Relaxed crystal structures

Ca3AlP3 (Pnma), relaxed in r2SCAN:
{"group": "Pnma", "cell": {"a": 11.97, "b": 4.069, "c": 13.074}, "sites": [["Ca", "4c", 0.2731, 0.25, 0.2899], ["Ca", "4c", 0.5714, 0.25, 0.3957], ["Ca", "4c", 0.3547, 0.25, 1.0009], ["Al", "4c", 0.5569, 0.25, 0.7974], ["P", "4c", 0.5977, 0.25, 0.6179], ["P", "4c", 0.7401, 0.25, 0.8729], ["P", "4c", 0.0413, 0.25, 0.3506]]}

Sr3Al2P4 (C2/c), relaxed in r2SCAN:
{"group": "C2/c", "cell": {"a": 13.188, "b": 10.176, "c": 6.68, "beta": 91.24}, "sites": [["Sr", "8f", 0.1226, 0.1307, 0.5429], ["Sr", "4e", 0, 0.4018, 0.25], ["Al", "8f", 0.2949, 0.1231, 0.0804], ["P", "8f", 0.1187, 0.1777, 0.0236], ["P", "8f", 0.3391, 0.0789, 0.4211]]}

Al5P3Te3 (Cc), relaxed in r2SCAN:
{"group": "Cc", "cell": {"a": 13.394, "b": 12.105, "c": 6.933, "beta": 100.83}, "sites": [["Al", "4a", 0, 0.2527, 0.01], ["Al", "4a", 0, 0.4266, 0.4841], ["Al", "4a", 0.2581, 0.0842, 0.2397], ["Al", "4a", 0.2576, 0.2361, 0.7356], ["Al", "4a", 0.2385, 0.4037, 0.2542], ["Te", "4a", 0.0642, 0.0776, 0.1946], ["Te", "4a", 0.057, 0.2399, 0.6654], ["Te", "4a", 0.3228, 0.4175, 0.94], ["P", "4a", 0.0588, 0.4174, 0.1815], ["P", "4a", 0.3191, 0.0783, 0.9305], ["P", "4a", 0.3167, 0.2458, 0.432]]}

Al5P3Te3 (P63), relaxed in r2SCAN:
{"group": "P6_3", "cell": {"a": 18.251, "c": 6.557}, "sites": [["Al", "6c", 0.3875, 0.235, 0.995], ["Al", "6c", 0.3427, 0.0112, 0.9943], ["Al", "6c", 0.5315, 0.2863, 0.526], ["Al", "6c", 0.4874, 0.0512, 0.5277], ["Al", "6c", 0.5762, 0.1921, 0.0241], ["Te", "6c", 0.2668, 0.0903, 0.8841], ["Te", "6c", 0.3763, 0.2303, 0.3981], ["Te", "6c", 0.3347, 0.0077, 0.3984], ["P", "6c", 0.5293, 0.2842, 0.8929], ["P", "6c", 0.4828, 0.0526, 0.8938], ["P", "6c", 0.5748, 0.1918, 0.3942]]}

Al8P6Te3 (P3m1), relaxed in r2SCAN:
{"group": "P3m1", "cell": {"a": 11.764, "c": 6.548}, "sites": [["Al", "1a", 0, 0, 0.3], ["Al", "3d", 0.2276, 0.7724, 0.1881], ["Al", "3d", 0.5492, 0.4508, 0.1715], ["Al", "3d", 0.1095, 0.8905, 0.6661], ["Al", "3d", 0.7821, 0.2179, 0.6263], ["Al", "3d", 0.4431, 0.5569, 0.6763], ["Te", "3d", 0.1098, 0.8902, 0.0582], ["Te", "3d", 0.7906, 0.2094, 0.0367], ["P", "3d", 0.4411, 0.5589, 1.0459], ["P", "3d", 0.8962, 0.1038, 0.5308], ["P", "3d", 0.2226, 0.7774, 0.5535], ["P", "3d", 0.5533, 0.4467, 0.5362]]}

InAl2P3 (Cmc21), relaxed in r2SCAN:
{"group": "Cmc2_1", "cell": {"a": 11.872, "b": 6.856, "c": 6.503}, "sites": [["Al", "8b", 0.1693, 0.3359, 0], ["In", "4a", 0, 0.1725, 0.501], ["P", "8b", 0.1766, 0.3431, 0.366], ["P", "4a", 0, 0.1858, 0.8935]]}

Mg9Al2P8 (Cc), relaxed in r2SCAN:
{"group": "Ia", "cell": {"a": 11.671, "b": 11.749, "c": 12.036, "beta": 91.27}, "sites": [["Al", "4a", 0.382, 0.3813, 0.14], ["Al", "4a", 0.8687, 0.8849, 0.1434], ["Mg", "4a", 0.0957, 0.8378, 0.8829], ["Mg", "4a", 0.617, 0.6411, 0.126], ["Mg", "4a", 0.9001, 0.3452, 0.6317], ["Mg", "4a", 0.8816, 0.1115, 0.87], ["Mg", "4a", 0.1278, 0.6093, 0.6585], ["Mg", "4a", 0.6436, 0.8868, 0.3644], ["Mg", "4a", 0.1608, 0.3788, 0.3936], ["Mg", "4a", 0.6494, 0.1281, 0.6295], ["Mg", "4a", 0.3679, 0.6104, 0.8963], ["P", "4a", 0.264, 0.2551, 0.247], ["P", "4a", 0.2536, 0.7532, 0.269], ["P", "4a", 0.9858, 0.0056, 0.2574], ["P", "4a", 0.0148, -0.0059, 0.7538], ["P", "4a", 0.2624, 0.9849, 0.021], ["P", "4a", 0.2575, 0.4857, 0.0209], ["P", "4a", 0.0125, 0.2496, 0.9795], ["P", "4a", -0.0093, 0.7585, 0.0434]]}

Ca6AlP5 (P63/mcm), relaxed in r2SCAN:
{"group": "P6_3/mcm", "cell": {"a": 7.325, "c": 14.143}, "sites": [["Ca", "12k", 0.6102, 0, 0.1226], ["Al", "2a", 0, 0, 0.25], ["P", "4d", "1/3", "2/3", 0], ["P", "6g", 0.3051, 0, 0.25]]}

Sr3AlP3 (P63/m), relaxed in r2SCAN:
{"group": "P6_3/m", "cell": {"a": 8.831, "c": 6.238}, "sites": [["Sr", "6h", 0.36, 0.2924, 0.25], ["Al", "2c", "1/3", "2/3", 0.25], ["P", "6h", 0.0843, 0.3935, 0.25]]}

Ca3AlP3 (P63/m), relaxed in r2SCAN:
{"group": "P6_3/m", "cell": {"a": 8.433, "c": 5.896}, "sites": [["Ca", "6h", 0.3554, 0.2938, 0.25], ["Al", "2c", "1/3", "2/3", 0.25], ["P", "6h", 0.0733, 0.3838, 0.25]]}

Al14P8Te9 (P21), relaxed in r2SCAN:
{"group": "P2_1", "cell": {"a": 20.04, "b": 6.576, "c": 15.927, "beta": 119.85}, "sites": [["Al", "2a", 0.0772, 0.9979, 0.4259], ["Al", "2a", 0.2667, 0.9947, 0.4263], ["Al", "2a", 0.6584, 0.9948, 0.6697], ["Al", "2a", 0.6571, 0.9956, 0.905], ["Al", "2a", 0.2674, 0.995, 0.9064], ["Al", "2a", 0.0763, 0.9984, 0.6697], ["Al", "2a", 0.659, 0.0256, 0.1681], ["Al", "2a", 0.6612, 0.0246, 0.4062], ["Al", "2a", 0.8558, 0.0298, 0.409], ["Al", "2a", 0.2726, 0.0221, 0.671], ["Al", "2a", 0.4639, 0.0239, 0.6658], ["Al", "2a", 0.4674, 0.0258, 0.9172], ["Al", "2a", 0.4741, 0.0269, 0.1706], ["Al", "2a", 0.4761, 0.0276, 0.4225], ["Te", "2a", 0.8723, 0.3838, 0.686], ["Te", "2a", 0.2524, 0.3826, 0.156], ["Te", "2a", 0.8716, 0.383, 0.1552], ["Te", "2a", 0.0712, 0.3994, 0.411], ["Te", "2a", 0.2612, 0.3973, 0.4143], ["Te", "2a", 0.6667, 0.3977, 0.675], ["Te", "2a", 0.668, 0.3979, 0.9095], ["Te", "2a", 0.2613, 0.3978, 0.9108], ["Te", "2a", 0.0704, 0.3995, 0.6786], ["P", "2a", 0.6607, 0.392, 0.1677], ["P", "2a", 0.6636, 0.3907, 0.4097], ["P", "2a", 0.856, 0.3924, 0.4097], ["P", "2a", 0.2722, 0.3918, 0.671], ["P", "2a", 0.4658, 0.3938, 0.6674], ["P", "2a", 0.4685, 0.3958, 0.9186], ["P", "2a", 0.4737, 0.3937, 0.1714], ["P", "2a", 0.4723, 0.3936, 0.4174]]}
